Relaxed structures: amorphous Co80Y13W7

A learned potential made each cell by melting and quenching, and DFT then relaxed it at 0 K.

A cell of the glass, with its volume free (Co79W7Y13), relaxed in r2SCAN:
99
Lattice="11.0296 0 0 0 11.0296 0 0 0 11.0296" pbc="T T T"
Co 0.728 4.774 0.166
Co 5.004 5.783 0.174
Y 0.138 7.933 0.26
Co 7.312 4.946 0.495
Co 2.749 6.514 0.535
Co 9.35 10.165 0.535
Co 5.509 0.505 0.745
Co 2.699 9.07 0.684
Co 9.777 1.527 1.039
Co 7.703 0.741 1.184
Co 2.922 1.266 1.223
Co 9.508 3.946 1.264
Co 7.054 2.861 1.693
Co 2.76 3.937 1.655
Co 9.377 6.236 1.785
Co 7.012 9.55 1.783
Co 0.532 2.889 2.047
W 6.871 6.88 1.977
Y 0.702 10.767 2.14
Co 5.358 4.703 2.235
Co 4.458 7.328 2.199
Co 9.08 8.6 2.276
Co 4.809 2.105 2.443
W 0.785 5.613 2.387
Co 2.143 7.885 2.559
Y 4.28 10.197 2.788
Co 7.83 4.773 2.943
Co 9.061 10.99 2.888
Co 3.19 5.749 3.184
Co 10.973 7.768 3.295
Co 6.787 0.815 3.416
W 8.891 2.422 3.426
W 2.47 1.786 3.56
Co 6.311 3.135 3.905
Co 6.068 8.102 3.903
Co 4.014 3.736 4.028
Co 1.638 4.033 4.007
Co 10.202 4.449 4.049
Co 7.629 9.616 4.135
Co 1.499 9.302 4.296
Co 0.106 2.237 4.422
W 5.783 5.755 4.468
Co 10.027 9.643 4.493
Y 8.73 6.897 4.618
Co 4.717 1.602 4.803
Co 1.183 6.371 4.866
Y 3.599 7.955 5.142
Co 2.884 10.975 5.183
Co 0.515 0.227 5.302
Co 8.773 0.478 5.274
Co 7.886 4.143 5.257
Co 3.157 5.212 5.598
Co 7.106 1.964 5.826
Co 0.657 4.326 6.046
Y 5.709 10.534 5.977
Co 5.345 3.816 6.075
W 0.157 8.262 6.128
Co 6.491 7.832 6.31
Co 8.434 9.323 6.461
Y 2.592 2.265 6.617
Co 9.481 4.997 6.596
Co 7.221 5.754 6.979
Co 4.874 6.083 7.048
Co 1.986 9.71 6.994
Y 9.957 2.3 7.133
Co 10.37 10.464 7.18
Co 9.148 7.305 7.335
Co 0.3 6.081 7.424
Co 2.402 7.219 7.398
Co 7.197 3.589 7.558
Co 5.397 1.93 7.67
Co 2.591 4.915 7.738
Co 7.924 0.358 7.765
Co 4.526 8.345 7.828
Co 3.787 10.593 8.147
Co 6.547 9.545 8.258
Co 4.704 4.06 8.356
Co 0.362 8.328 8.499
Co 0.903 3.773 8.764
Co 7.233 7.439 8.803
W 9.187 9.215 9.036
Co 3.333 1.987 9.141
Co 3.929 6.424 9.198
Co 5.555 0.382 9.324
Co 6.417 5.267 9.337
Y 1.046 0.04 9.417
Co 1.469 6.285 9.446
Co 2.597 8.555 9.432
Y 9.432 5.517 9.594
Co 9.546 0.614 9.684
Y 7.713 2.426 9.918
Co 2.864 4.525 10.101
Co 10.563 2.712 10.316
Co 7.344 10.419 10.342
Co 3.55 10.933 10.568
Y 5.252 8.521 10.705
Co 1.793 2.622 10.83
Y 4.876 3.042 10.958
Co 8.133 7.922 11.006

A cell of the glass, with its volume free (Co81W7Y13), relaxed in r2SCAN:
101
Lattice="11.0757 0 0 0 11.0757 0 0 0 11.0757" pbc="T T T"
Co 5.555 3.815 0.076
W 3.861 8.32 0.197
Co 1.51 9.065 0.197
Co 7.515 2.498 0.319
W 0.826 0.353 0.397
Co 5.791 9.734 0.423
Co 7.792 0.053 0.64
Co 9.683 1.483 0.597
Co 8.175 8.659 0.586
Co 8.744 6.297 1.006
Co 10.648 8.061 0.991
Co 2.525 1.984 1.058
Co 2.017 6.151 1.108
Co 9.518 3.953 1.358
Y 5.286 1.218 1.638
Co 2.973 10.599 1.732
Co 0.962 4.079 1.846
Y 6.187 6.811 1.824
W 9.796 10.292 1.821
Co 6.887 4.047 1.953
Y 3.871 4.348 2.379
Co 10.799 6.061 2.352
Co 2.359 7.819 2.516
Co 0.966 9.723 2.565
Co 4.387 8.961 2.699
Co 9.015 7.916 2.818
Y 7.008 9.79 3.021
Y 0.363 1.47 3.109
Y 8.176 1.98 3.225
Co 3.239 1.693 3.3
Co 1.65 5.567 3.667
Co 0.064 7.97 3.765
Y 8.521 5.36 3.877
Co 4.266 6.915 3.869
Co 10.976 4.007 4.083
Co 9.512 10.57 4.246
Co 5.618 2.93 4.28
Co 5.403 0.538 4.388
Co 5.899 5.18 4.512
Co 2.119 3.209 4.577
Co 6.742 7.501 4.63
Y 2.803 10.479 4.684
Co 5.094 8.968 5.102
Co 3.656 4.804 5.238
Co 10.752 6.121 5.183
Co 0.224 9.752 5.249
W 8.882 8.383 5.271
Y 2.262 7.328 5.552
Co 8.816 1.226 5.721
Co 3.936 1.888 5.654
Co 7.309 10.48 5.672
Co 9.779 3.912 6.129
Co 6.524 1.849 6.206
Co 7.399 4.056 6.342
Co 1.256 4.628 6.287
Co 5.307 6.538 6.314
Y 0.644 1.557 6.529
Co 8.255 6.36 6.555
Co 5.048 10.895 6.574
Co 5.177 3.861 6.772
Co 10.741 7.858 6.794
Co 3.804 8.914 7.065
W 6.57 8.584 7.204
Co 1.367 9.457 7.182
Co 2.871 3.081 7.262
Co 3.462 5.566 7.473
Co 10.634 5.702 7.552
Y 9.501 10.328 7.623
Co 8.867 2.281 7.716
Co 2.976 0.112 7.794
Co 6.891 0.378 7.932
Co 4.71 1.691 8.108
Co 1.52 6.885 8.134
Co 8.644 4.653 8.285
Co 10.892 3.453 8.393
Co 6.344 5.668 8.403
Co 4.493 7.32 8.573
Co 1.763 4.472 8.736
W 6.718 3.003 8.888
Co 4.316 4.119 9.022
W 5.026 9.877 9.046
Y 8.722 7.399 9.1
Co 2.625 8.847 9.148
Co 1.108 10.736 9.152
Co 2.069 1.959 9.272
Co 0.274 8.462 9.306
Co 10.656 1.345 9.368
Co 8.376 1.004 9.661
Co 7.444 9.839 9.691
Co 2.762 6.338 9.973
Co 6.003 0.829 10.141
Co 9.241 3.256 10.071
Co 6.215 7.75 10.151
Co 4.111 2.232 10.386
Co 9.876 10.109 10.391
Y 10.982 5.615 10.466
Co 3.279 10.987 10.481
Co 7.583 4.986 10.572
Co 4.893 5.872 10.576
Co 2.673 4.133 10.914
Co 0.526 2.905 10.957

A cell of the glass, with its volume free (Co79W7Y13), relaxed in r2SCAN:
99
Lattice="11.0227 0 0 0 11.0227 0 0 0 11.0227" pbc="T T T"
Co 5.808 5.434 0.127
Co 2.528 4.177 0.226
Co 3.164 0.126 0.337
Co 4.723 9.216 0.541
Y 8.562 0.335 0.589
W 5.463 0.727 0.592
Co 0.328 3.595 0.605
Co 4.674 3.525 0.936
Y 9.491 8.062 0.857
Co 7.951 5.424 1.033
W 0.904 10.383 1.086
Co 6.634 7.488 1.158
Co 9.137 3.223 1.29
Co 1.186 7.744 1.436
W 2.372 1.957 1.595
Y 3.868 6.796 1.728
Co 10.771 1.522 1.764
Co 10.16 5.456 1.814
Co 6.399 9.79 1.839
Co 6.81 2.802 1.857
Co 1.489 5.407 1.86
Co 6.197 5.323 2.536
Co 4.685 1.874 2.656
Co 3.413 4.193 2.787
Y 3.663 10.213 2.956
Co 10.127 10.488 2.998
Co 8.399 6.709 3.141
Co 8.075 9.171 3.101
Co 8.337 4.345 3.214
Co 6.527 0.553 3.31
W 8.665 1.708 3.305
Co 1.146 8.934 3.433
Co 1.128 0.493 3.525
Co 0.133 6.624 3.472
Co 6.12 7.619 3.479
Y 0.363 3.534 3.614
Co 2.873 2.075 4.119
Co 2.303 6.227 4.09
Co 9.987 8.319 4.266
Co 4.7 5.856 4.385
Y 5.915 3.272 4.557
Co 6.032 9.62 4.606
Co 3.712 7.983 4.738
Co 8.657 10.388 4.911
Co 7.085 5.728 4.959
Co 3.151 4.175 5.05
Co 10.21 1.264 5.21
Co 8.824 3.276 5.157
Co 7.892 7.985 5.189
Co 0.016 10.089 5.28
Co 2.291 9.7 5.549
Co 1.045 7.724 5.675
Co 1.5 1.002 5.766
Co 7.759 1.245 5.826
Y 9.759 5.733 5.948
Co 5.784 7.473 5.94
Y 4.632 0.812 5.99
Co 1.319 5.179 5.959
Co 0.271 3.054 6.321
Co 9.701 8.506 6.715
Co 4.276 9.171 6.714
Co 2.647 2.817 6.758
Co 7.227 4.292 6.861
Y 3.539 6.199 7.11
Y 7.117 9.912 7.209
Co 9.826 10.969 7.15
Co 4.896 3.643 7.373
W 9.245 2.682 7.519
Co 7.77 7.063 7.464
Co 2.629 10.944 7.51
Co 6.606 2.052 7.58
Co 0.623 9.546 7.625
Co 0.792 7.061 7.914
Co 0.656 1.302 8.059
Co 5.599 7.922 8.224
Co 2.635 8.502 8.408
Co 8.66 4.935 8.497
Co 6.057 5.567 8.479
Y 0.854 4.265 8.729
Co 8.469 0.726 8.824
Co 9.827 6.871 8.963
Co 9.04 9.043 9.109
W 4.451 10.074 9.226
Co 6.214 0.592 9.396
Y 3.606 2.091 9.375
Co 1.792 10.548 9.566
Co 10.51 10.794 9.602
Co 4.122 4.914 9.721
Co 2.441 6.601 9.908
Co 7.554 6.696 9.949
Co 0.486 8.487 9.889
Co 9.926 2.425 9.955
Y 7.038 3.262 10.068
Co 4.747 7.307 10.134
W 6.818 9.139 10.242
Co 9.559 4.858 10.531
Co 1.007 1.535 10.568
Co 0.447 6.137 10.797
Co 2.628 8.759 10.901

A cell of the glass, with its volume free (Co81W7Y13), relaxed in r2SCAN:
101
Lattice="11.1067 0 0 0 11.1067 0 0 0 11.1067" pbc="T T T"
Co 7.708 0.726 0.077
Co 5.92 9.002 0.233
Co 10.585 3.619 0.335
Co 7.48 6.962 0.333
Y 2.868 9.683 0.311
Co 2.749 5.712 0.393
Co 5.789 2.083 0.499
Co 4.404 7.303 0.484
Y 5.554 4.744 0.743
W 3.327 1.638 0.854
Co 1.096 7.439 0.943
Co 10.92 9.724 0.939
Co 8.13 3.255 1.092
Co 9.761 5.871 1.192
Co 5.485 11.052 1.33
Co 0.84 5.117 1.732
W 9.743 1.301 1.773
Y 8.093 9.553 1.832
Co 0.948 2.687 1.858
Co 3.071 3.857 2.033
Co 6.201 7.243 2.223
W 1.059 0.271 2.294
Co 10.432 7.941 2.261
Co 7.224 1.467 2.365
Co 4.828 9.098 2.354
Co 7.96 5.713 2.501
Co 9.935 3.782 2.715
Co 4.971 1.997 2.758
Co 3.486 11.008 2.803
Co 1.635 9.013 2.868
Y 3.392 6.532 3.058
Co 6.893 3.678 3.26
Co 2.577 2 3.519
Co 10.505 5.952 3.513
Co 10.345 10.09 3.619
Co 5.979 10.88 3.673
Co 1.491 4.057 3.814
Co 8.534 0.544 3.95
Co 10.975 1.847 4
Co 8.768 7.599 4.002
Co 4.407 3.697 4.156
Co 6.123 5.864 4.205
Co 6.221 8.445 4.193
Co 0.223 7.995 4.438
Co 8.71 2.727 4.536
Co 4.012 9.506 4.462
Co 8.41 5.116 4.682
Co 6.396 1.888 4.809
Co 4.166 0.921 4.915
Co 8.14 9.675 4.918
Co 10.588 4.153 5.015
Co 1.187 5.937 5.098
Co 2.472 7.891 5.067
Y 1.537 10.772 5.347
Co 2.188 2.686 5.74
Co 9.995 0.251 5.839
Co 6.419 4.097 5.796
Co 4.706 7.757 5.771
Co 10.142 6.382 6.014
Co 9.993 8.909 6.006
Co 8.07 1.388 6.445
Co 11.015 2.381 6.38
Co 4.495 2.697 6.363
Y 3.663 5.324 6.488
Y 6.046 10.525 6.496
Y 7.484 7.232 6.554
Co 3.584 9.533 6.885
Co 0.68 4.601 6.982
Co 3.478 0.824 7.319
Y 8.798 3.877 7.363
Y 1.225 7.715 7.384
Co 8.634 10.203 7.52
Co 6.244 2.255 7.654
Co 1.216 1.165 7.786
Co 11.005 10.258 7.982
Co 9.936 1.235 8.118
Co 2.491 3.17 8.128
Co 9.699 8.243 8.336
W 6.198 4.77 8.539
Co 10.198 5.962 8.476
Co 2.199 10.176 8.609
Co 7.794 0.848 8.8
Y 4.861 7.727 8.84
Co 1.739 5.325 8.887
Co 11.067 3.564 9.063
Co 7.733 6.599 9.06
Co 4.553 2.878 9.371
Co 3.945 5.17 9.455
Y 5.284 0.104 9.59
Co 2.899 1.204 9.601
W 7.599 8.971 9.586
Co 7.026 2.97 9.889
Co 0.444 8.844 9.885
Co 2.271 7.367 9.957
Co 9.241 2.223 10.172
Co 9.433 10.416 10.172
W 8.71 4.888 10.293
Y 0.522 0.887 10.458
Co 0.243 5.815 10.502
W 2.012 3.567 10.742
Co 9.643 7.688 10.701
